Relaxed structures: amorphous Ge30Te49Se21

A learned potential made each cell by melting and quenching, and DFT then relaxed it at 0 K.

A cell of the glass, with its volume free (30 Ge, 21 Se and 49 Te atoms), relaxed in r2SCAN+rVV10:
100
Lattice="14.9237 0 0 0 14.9237 0 0 0 14.9237" pbc="T T T"
Te 13.952 0.686 0.122
Se 0.716 12.925 0.082
Ge 11.413 1.358 0.246
Te 3.708 7.071 0.168
Te 2.667 11.207 0.189
Se 4.288 14.828 0.242
Te 11.302 4.033 0.334
Te 13.353 9.553 0.905
Ge 1.048 8.415 0.982
Ge 2.298 5.043 1.087
Ge 6.296 11.443 1.333
Se 7.867 13.366 1.425
Te 14.822 5.943 1.622
Ge 14.234 11.815 1.703
Ge 5.301 3.381 2.03
Te 7.422 4.913 2.031
Se 12.45 13.346 2.035
Se 10.38 6.897 2.222
Se 10.358 1.089 2.353
Ge 10.116 9.227 2.393
Ge 4.118 0.108 2.638
Ge 2.705 11.208 2.813
Ge 11.491 3.135 2.871
Se 3.392 4.372 3.083
Te 1.664 0.754 3.155
Se 13.788 2.745 3.346
Te 7.713 10.057 3.35
Ge 8.736 12.544 3.433
Se 5.83 1.547 3.469
Te 3.594 8.868 3.533
Se 0.545 11.595 3.727
Te 4.626 12.727 3.785
Ge 11.207 12.411 3.871
Te 11.522 9.947 4.546
Ge 10.891 6.753 4.689
Te 10.17 4.133 4.846
Te 13.535 6.493 5.197
Se 7.72 13.821 5.191
Ge 13.833 3.951 5.426
Ge 1.854 1.368 5.694
Te 11.766 14.084 5.741
Ge 3.361 9.421 6.137
Te 1.371 3.863 6.205
Te 5.301 5.637 6.165
Se 1.672 7.727 6.405
Se 4.022 0.725 6.575
Te 2.501 11.857 6.551
Te 7.607 2.619 6.701
Ge 9.423 13.817 6.841
Te 12.132 2.828 7.074
Te 5.697 9.83 7.189
Te 0.441 14.633 7.169
Te 9.127 7.117 7.334
Ge 6.494 7.418 7.642
Se 9.165 11.685 7.926
Te 13.69 10.85 7.957
Ge 5.45 2.116 8.086
Te 8.99 0.95 8.432
Te 4.205 4.409 8.412
Ge 0.797 7.782 8.637
Ge 1.248 11.209 8.776
Ge 2.666 14.808 8.779
Te 9.112 4.954 8.969
Te 14.047 2.222 9.066
Te 13.273 8.484 9.236
Se 4.749 13.526 9.158
Se 2.224 9.302 9.781
Se 11.386 14.087 9.793
Te 1.175 5.521 9.935
Ge 9.84 12.296 10.115
Te 6.004 7.038 10.194
Ge 5.63 0.809 10.285
Te 7.964 9.037 10.3
Te 13.529 4.657 10.417
Te 3.054 1.832 10.577
Te 1.43 13.014 10.686
Se 6.616 3.482 11.236
Te 9.874 6.068 11.448
Te 10.955 10.323 11.448
Se 7.87 12.968 11.386
Ge 4.067 13.173 11.593
Se 4.614 10.731 11.82
Te 10.467 3.405 12.02
Ge 6.959 10.805 11.954
Ge 12.207 14.156 12.048
Te 14.009 1.103 12.289
Te 13.128 11.761 12.496
Te 2.515 6.646 12.551
Te 4.337 3.565 12.87
Te 13.026 6.989 13.009
Ge 8.04 3.437 13.096
Te 0.429 8.463 13.209
Te 10.102 14.921 13.392
Ge 13.94 4.69 14.232
Te 7.592 5.72 14.317
Te 7.604 9.797 14.328
Te 1.934 3.041 14.45
Se 7.547 1.575 14.497
Ge 5.238 2.086 14.84
Te 10.453 10.119 14.87

A cell of the glass, with its volume free (30 Ge, 21 Se and 49 Te atoms), relaxed in r2SCAN+rVV10:
100
Lattice="14.7982 0 0 0 14.7982 0 0 0 14.7982" pbc="T T T"
Se 7.043 3.207 0.025
Se 13.363 0.657 0.062
Ge 6.345 11.792 0.071
Ge 4.927 4.363 0.189
Te 4.788 8.385 0.934
Te 11.679 7.357 1.072
Te 0.557 4.022 1.595
Te 1.772 10.965 1.615
Se 9.959 14.497 1.583
Ge 0.061 1.527 1.718
Te 10.716 3.46 1.808
Se 1.867 14.709 1.787
Ge 13.042 11.893 1.852
Ge 12.336 14.314 1.918
Ge 8.184 4.018 1.955
Se 0.508 7.513 1.966
Se 8.174 6.396 2.144
Se 11.001 10.707 2.098
Te 5.272 12.008 2.47
Te 4.296 4.856 2.677
Ge 5.929 6.893 2.753
Te 6.428 0.457 3.133
Ge 13.344 6.862 3.126
Ge 8.545 13.813 3.413
Te 14.731 11.025 3.688
Te 7.626 11.393 3.704
Te 13.375 1.013 3.844
Ge 7.556 2.65 3.947
Te 13.764 4.469 4.161
Te 2.948 9.213 4.206
Te 1.622 14.051 4.254
Te 12.195 8.611 4.722
Te 2.996 1.639 4.854
Te 5.93 7.903 5.151
Te 9.793 2.306 5.305
Te 5.668 3.66 5.489
Ge 9.57 14.523 5.51
Te 11.939 13.422 5.554
Te 1.929 6.57 5.693
Te 8.412 6.618 5.857
Te 11.958 4.941 6.493
Ge 2.931 10.078 6.628
Te 4.238 12.334 6.601
Ge 12.711 7.356 6.961
Te 11.517 11.049 7.035
Ge 1.98 2.288 7.176
Se 0.636 10.133 7.374
Se 7.647 10.253 7.358
Te 14.241 1.683 7.529
Se 6.351 2.225 7.488
Ge 0.394 7.715 7.562
Te 0.186 13.829 7.553
Te 8.155 14.018 7.65
Te 2.76 4.726 7.674
Ge 8.768 8.211 7.847
Se 4.006 8.596 8.173
Ge 9.303 11.723 8.237
Ge 7.98 3.882 8.351
Se 11.107 8.397 8.555
Se 3.271 1.323 8.918
Te 5.928 5.678 8.957
Te 11.146 0.302 9.228
Ge 3.846 12.424 9.155
Ge 2.077 14.124 9.369
Se 14.73 4.378 9.772
Ge 0.801 6.616 9.821
Se 10.959 4.37 9.868
Ge 3.738 10.081 10.016
Te 7.671 7.435 10.185
Se 5.56 13.577 10.367
Se 9.18 11.113 10.542
Te 13.49 11.914 10.601
Te 7.607 2.628 10.785
Te 13.503 7.753 10.932
Ge 12.869 5.188 11.038
Ge 9.137 0.271 11.091
Te 12.903 14.526 11.272
Te 4.358 4.279 11.408
Te 1.627 9.634 11.443
Te 5.854 9.676 11.537
Te 2.785 6.836 11.559
Ge 11.261 11.314 11.732
Ge 9.728 3.731 11.81
Te 1.619 14.265 11.953
Ge 4.156 13.723 12.309
Te 10.412 1.634 13.092
Se 11.314 9.34 13.114
Se 9.63 5.71 13.186
Te 13.578 4.364 13.424
Te 4.197 11.239 13.4
Se 10.835 12.867 13.526
Te 5.294 6.581 13.61
Te 3.135 2.974 13.7
Te 5.33 0.459 14.037
Se 7.41 13.686 13.973
Te 14.401 11.031 14.547
Ge 11.378 5.044 14.645
Ge 14.13 8 14.619
Ge 10.186 10.838 14.642
Te 7.849 9.677 14.79

A cell of the glass, with its volume free (30 Ge, 21 Se and 49 Te atoms), relaxed in r2SCAN+rVV10:
100
Lattice="14.96 0 0 0 14.96 0 0 0 14.96" pbc="T T T"
Ge 1.184 0.674 0.045
Te 13.707 1.637 0.285
Te 5.772 4.922 0.277
Te 13.562 10.11 0.36
Ge 5.93 7.519 0.665
Te 9.334 10.617 0.67
Te 2.756 2.58 0.915
Te 3.395 8.023 0.957
Se 1.079 13.525 1.387
Te 4.647 0.307 1.945
Te 11.958 8.578 2.133
Te 13.743 6.477 2.342
Te 7.591 13.295 2.395
Te 4.138 11.183 2.525
Te 8.936 5.678 2.584
Te 13.928 2.868 2.723
Te 11.939 13.466 2.704
Se 8.373 1.949 2.862
Te 7.302 7.836 2.874
Ge 9.793 12.014 2.878
Ge 3.019 13.431 2.882
Te 1.121 9.772 3.447
Te 5.198 4.292 4.005
Ge 4.481 1.789 4.135
Ge 7.757 3.878 4.106
Ge 7.675 0.139 4.251
Te 13.584 11.97 4.275
Ge 14.82 7.714 4.384
Se 2.227 2.391 4.641
Te 13.661 0.988 4.71
Ge 3.236 8.523 4.688
Te 9.82 10.553 5.041
Se 1.728 6.367 5.117
Te 10.9 7.219 5.147
Se 2.349 13.455 5.139
Se 11.615 4.763 5.224
Ge 1.129 0.501 5.541
Se 5.809 0.576 5.681
Se 9.351 14.65 5.867
Se 8.031 3.708 6.471
Te 6.222 7.553 6.496
Te 13.174 8.059 6.498
Ge 8.685 12.456 6.501
Te 6.145 11.929 6.71
Te 12.77 13.191 6.689
Se 2.727 9.62 6.879
Ge 10.303 4.111 7.084
Se 3.968 2.935 7.362
Te 0.099 4.174 7.53
Ge 1.011 6.839 7.586
Te 11.71 2.074 7.939
Ge 6.873 9.682 7.851
Ge 4.192 8.18 8.03
Te 0.806 0.28 8.122
Ge 1.939 2.586 8.541
Te 13.683 11.291 8.532
Te 9.386 9.574 8.56
Se 3.1 6.262 8.815
Te 9.593 12.318 8.939
Te 6.368 0.495 9.203
Te 10.153 5.715 9.165
Ge 5.012 2.7 9.487
Ge 13.147 4.064 9.538
Te 6.672 4.727 9.519
Ge 9.891 1.151 9.735
Se 5.426 9.314 9.727
Ge 8.922 3.545 10.253
Te 3.15 13.098 10.27
Te 14.199 12.938 10.733
Se 0.008 6.058 10.785
Te 2.188 10.261 10.783
Te 2.867 2.726 10.976
Te 12.892 8.984 11.004
Te 14.171 2.133 11.145
Ge 1.918 7.596 11.49
Ge 11.532 13.473 11.558
Ge 6.472 14.838 11.713
Te 5.395 12.43 11.75
Te 11.604 1.404 11.899
Te 10.731 10.442 11.97
Se 3.952 6.386 12.1
Ge 0.055 10.746 12.42
Ge 6.587 4.855 12.486
Te 8.183 7.194 12.466
Ge 13.834 7.1 12.603
Se 8.874 3.734 12.719
Se 8.615 14.652 12.707
Se 1.826 14.616 12.958
Te 5.399 1.63 13.269
Te 12.129 5.48 13.747
Se 0.782 7.964 13.737
Se 6.628 8.786 13.68
Se 12.018 13.571 13.998
Ge 8.01 1.676 14.129
Ge 1.921 12.397 14.09
Ge 11.512 11.298 14.322
Ge 3.404 5.925 14.35
Te 10.316 7.372 14.584
Te 1.201 4.585 14.664
Te 4.616 12.03 14.692

A cell of the glass, with its volume free (30 Ge, 21 Se and 49 Te atoms), relaxed in r2SCAN+rVV10:
100
Lattice="14.7672 0 0 0 14.7672 0 0 0 14.7672" pbc="T T T"
Se 14.176 5.869 0.134
Te 3.962 0.111 0.187
Se 0.061 13.879 0.208
Te 10.301 9.279 0.347
Ge 1.487 7.468 0.449
Te 14.39 9.938 0.361
Ge 5.011 6.986 0.496
Ge 4.688 11.092 0.535
Te 9.645 0.324 0.735
Te 7.214 11.643 0.876
Te 2.707 3.702 1.429
Se 4.094 8.993 1.592
Ge 12.311 9.872 1.848
Te 3.148 12.807 1.806
Te 7.656 2.398 1.992
Ge 8.328 8.606 2.083
Te 12.903 1.741 2.185
Te 5.549 5.297 2.459
Ge 13.997 5.56 2.546
Se 9.531 6.452 2.478
Ge 6.336 0.033 2.677
Te 11.336 3.959 2.657
Te 12.155 12.22 3.033
Te 1.71 6.753 3.24
Ge 14.7 3.18 3.444
Te 2.134 1.812 3.513
Ge 7.507 11.785 3.512
Te 12.552 7.896 3.671
Se 8.434 13.911 3.803
Se 1.341 10.724 3.979
Ge 0.225 8.63 4.361
Te 9.046 9.897 4.428
Ge 8.534 5.749 4.542
Te 6.18 6.977 4.537
Ge 0.337 13.073 4.478
Se 5.338 0.908 4.812
Te 5.281 11.372 4.796
Te 8.267 3.215 4.917
Te 11.71 0.657 5.146
Ge 11.681 3.287 5.257
Se 14.018 3.831 5.649
Te 11.629 11.246 5.569
Ge 4.853 13.658 5.941
Te 2.858 3.969 6.196
Se 9.951 6.673 6.276
Te 2.269 13.653 6.56
Ge 1.506 10.879 6.763
Te 0.429 7.923 6.883
Te 3.904 8.485 6.872
Te 13.965 12.443 6.882
Ge 10.765 4.634 7.189
Te 8.604 12.932 7.192
Ge 3.75 5.949 7.642
Te 10.641 0.591 7.715
Ge 6.212 13.654 8.095
Te 12.719 8.248 8.195
Te 7.708 9.072 8.225
Te 6.116 5.268 8.435
Te 3.119 2.478 8.485
Se 9.082 3.888 8.719
Te 12.918 5.101 8.698
Se 6.256 1.082 9.043
Te 12.717 2.141 9.074
Te 10.383 12.277 9.3
Ge 3.083 8.574 9.39
Se 5.304 11.86 9.431
Te 2.145 6.174 9.699
Ge 6.507 7.415 9.825
Te 1.508 10.623 9.853
Ge 9.012 10.215 10.113
Ge 14.094 9.209 10.316
Ge 10.612 3.086 10.379
Te 1.175 2.934 10.539
Se 3.171 14.123 10.574
Se 4.825 8.626 11.007
Te 14.115 13.684 10.964
Ge 5.113 0.66 11.137
Te 10.64 8.53 11.303
Se 9.322 1.473 11.513
Ge 1.351 0.532 11.555
Te 12.383 10.734 11.587
Ge 5.999 12.034 11.72
Te 11.721 5.015 11.764
Te 7.829 6.369 11.832
Te 0.054 7.304 11.902
Se 7.955 10.775 12.191
Se 6.719 14.174 12.374
Te 4.44 2.784 12.507
Se 4.087 11.246 12.992
Se 12.767 1.839 13.144
Ge 13.132 14.272 13.338
Ge 10.415 1.925 13.593
Te 6.937 8.05 13.842
Ge 12.995 7.936 13.859
Ge 1.603 0.662 14.033
Te 6.705 3.27 14.015
Te 11.078 12.904 14.002
Te 10.173 4.474 14.1
Se 3.281 5.91 14.077
Se 0.935 2.907 14.517

A cell of the glass, with its volume free (30 Ge, 21 Se and 49 Te atoms), relaxed in r2SCAN+rVV10:
100
Lattice="14.9082 0 0 0 14.9082 0 0 0 14.9082" pbc="T T T"
Ge 3.967 4.149 0.015
Ge 12.67 11.046 0.049
Se 8.372 0.157 0.086
Te 7.235 6.29 0.057
Ge 0.796 7.495 0.119
Ge 6.077 0.832 0.226
Te 4.565 8.882 0.444
Ge 2.07 9.684 0.541
Ge 9.443 2.245 0.561
Ge 0.772 13.274 0.589
Te 1.837 2.818 0.702
Te 13.444 8.577 1.188
Te 7.79 10.717 1.241
Te 11.884 1.856 1.415
Se 11.102 5.646 1.517
Se 13.773 12.475 1.71
Te 10.496 10.483 1.802
Ge 8.797 5.49 1.953
Se 7.984 3.237 2.124
Ge 4.116 14.117 2.074
Se 5.309 1.244 2.449
Te 4.746 4.915 2.4
Se 1.796 14.261 2.517
Ge 3.712 7.796 2.849
Ge 2.559 3.605 3.114
Te 2.002 10.253 3.165
Te 10.815 13.644 3.193
Te 7.503 13.092 3.254
Se 5.928 8.507 3.709
Te 14.48 8.926 3.718
Te 4.837 12.29 3.726
Se 0.884 5.172 3.791
Ge 11.498 1.162 3.93
Te 9.033 6.358 4.378
Te 14.093 1.346 4.525
Te 10.739 9.788 4.805
Te 2.787 1.631 4.881
Se 12.506 5.136 5.106
Ge 14.503 3.85 5.294
Se 7.065 5.056 5.306
Te 9.592 2.134 5.41
Ge 10.372 12.311 5.402
Ge 5.851 7.137 5.588
Te 1.114 12.644 5.86
Se 3.603 6.392 5.969
Te 7.858 12.726 6.015
Te 5.124 2.272 6.275
Ge 11.188 3.815 6.567
Se 3.992 10.254 6.744
Se 11.848 13.168 7.046
Te 0.345 8.359 7.099
Ge 2.932 8.258 7.309
Se 0.754 4.065 7.372
Te 11.314 9.068 7.531
Ge 0.283 10.916 7.629
Te 7.129 8.025 7.684
Te 0.752 14.718 7.675
Se 12.325 2.187 7.821
Te 10.041 5.587 8.03
Ge 12.749 11.172 8.006
Se 4.604 13.459 8.187
Ge 5.534 5.936 8.745
Ge 5.396 9.903 8.809
Te 4.381 2.65 8.862
Ge 14.013 3.357 8.985
Te 8.438 11.423 9.066
Ge 2.437 13.475 9.264
Te 8.478 3.722 9.423
Te 3.732 7.792 9.781
Ge 4.896 0.235 9.851
Te 1.471 11.192 9.945
Te 13.006 5.501 10.104
Ge 13.457 14.466 10.201
Te 10.798 0.306 10.352
Se 0.046 1.79 10.449
Se 12.654 11.514 10.364
Te 10.539 8.21 10.696
Ge 10.391 10.842 10.698
Te 6.975 5.445 10.959
Te 7.157 0.21 11.132
Ge 7.489 12.499 11.304
Se 3.068 14.571 11.286
Te 2.082 4.259 11.765
Te 6.829 8.8 11.915
Ge 14.753 5.639 12.028
Te 5.46 11.156 12.288
Te 0.169 8.167 12.49
Te 11.473 1.228 12.84
Te 9.557 11.981 12.863
Te 13.204 13.74 12.896
Te 9.575 3.575 13.145
Te 3.503 6.148 13.296
Te 5.623 2.753 13.458
Te 10.717 8.116 13.486
Te 0.354 0.357 13.889
Ge 11.288 5.455 14.06
Te 13.75 4.618 14.225
Se 1.973 11.732 14.158
Ge 8.109 8.693 14.27
Se 4.756 13.803 14.706

A cell of the glass, with its volume free (30 Ge, 21 Se and 49 Te atoms), relaxed in r2SCAN+rVV10:
100
Lattice="14.8609 0 0 0 14.8609 0 0 0 14.8609" pbc="T T T"
Ge 11.323 7.705 0.381
Te 0.751 2.795 0.525
Te 11.025 0.902 0.597
Se 5.208 7.573 0.628
Te 13.957 8.824 0.608
Te 4.405 11.608 0.838
Te 8.417 12.748 0.817
Ge 2.821 7.737 1.026
Te 12.128 5.224 1.222
Se 0.81 13.844 1.614
Te 4.516 0.399 1.716
Ge 1.997 1.003 1.979
Te 12.21 12.218 2.09
Ge 9.061 0.002 2.203
Te 7.464 2.128 2.388
Te 6.598 11.424 2.452
Te 2.63 5.501 2.557
Te 14.584 6.565 2.642
Ge 13.827 10.275 2.744
Te 12.739 1.606 2.809
Te 10.28 8.826 2.767
Te 7.659 6.832 3.073
Ge 13.795 14.008 3.069
Te 5.498 4.919 3.452
Ge 2.063 8.627 3.71
Se 1.044 10.851 3.677
Ge 4.885 2.081 3.838
Te 9.313 3.578 3.927
Se 9.773 14.339 4.447
Te 1.86 1.907 4.453
Te 12.432 8.756 4.512
Se 3.56 13.031 4.494
Ge 10.812 1.59 4.743
Te 14.032 4.627 4.712
Te 4.629 9.409 4.718
Ge 1.877 14.373 5.507
Ge 8.195 6.987 5.625
Te 14.253 13.621 5.586
Ge 4.402 6.096 5.735
Te 6.068 0.937 6.032
Se 8 9.351 6.027
Se 1.041 7.989 6.147
Te 10.563 6.125 6.211
Te 11.818 10.929 6.212
Ge 4.203 11.509 6.247
Ge 0.684 5.629 6.56
Te 12.178 2.313 6.87
Te 2.889 4.315 7.103
Ge 3.382 8.401 7.147
Te 6.593 5.714 7.316
Te 6.351 12.563 7.349
Ge 9.875 9.676 7.453
Te 7.858 2.951 7.711
Se 2.734 10.701 7.868
Te 2.546 14.44 7.976
Ge 4.409 1.607 8.069
Se 8.938 0.474 8.519
Te 13.806 5.28 8.566
Te 10.402 7.432 8.669
Ge 11.231 1.055 8.964
Se 13.748 9.231 9.104
Se 9.341 11.34 9.089
Se 6.353 8.773 9.22
Se 12.205 13.763 9.151
Ge 6.957 11.073 9.435
Se 0.647 1.295 9.493
Se 2.844 7.335 9.767
Se 0.669 12.401 9.891
Te 5.421 14.74 10.044
Te 9.271 4.144 10.185
Ge 13.846 7.187 10.341
Ge 14.203 14.302 10.346
Ge 7.757 1.678 10.577
Se 3.676 3.433 10.82
Ge 4.784 8.176 10.935
Ge 14.181 10.714 10.888
Ge 10.922 2.318 11.142
Te 0.04 3.166 11.341
Te 10.624 9.306 11.334
Ge 1.139 7.6 11.454
Te 6.916 12.164 11.846
Ge 4.457 1.451 11.903
Se 5.844 6.357 11.991
Te 11.828 6.893 12.098
Te 12.103 11.412 12.326
Te 9.589 0.447 12.436
Se 3.934 9.808 12.386
Se 0.742 9.688 12.471
Ge 4 4.976 12.65
Se 2.755 0.112 12.921
Te 12.407 3.629 12.925
Te 13.74 14.434 12.907
Ge 0.763 1.404 13.186
Te 6.462 2.156 13.435
Te 7.79 9.995 13.384
Te 1.747 6.082 13.511
Te 8.833 6.577 13.803
Ge 5.359 9.623 14.297
Te 9.864 4.173 14.601
Te 4.638 3.707 14.809
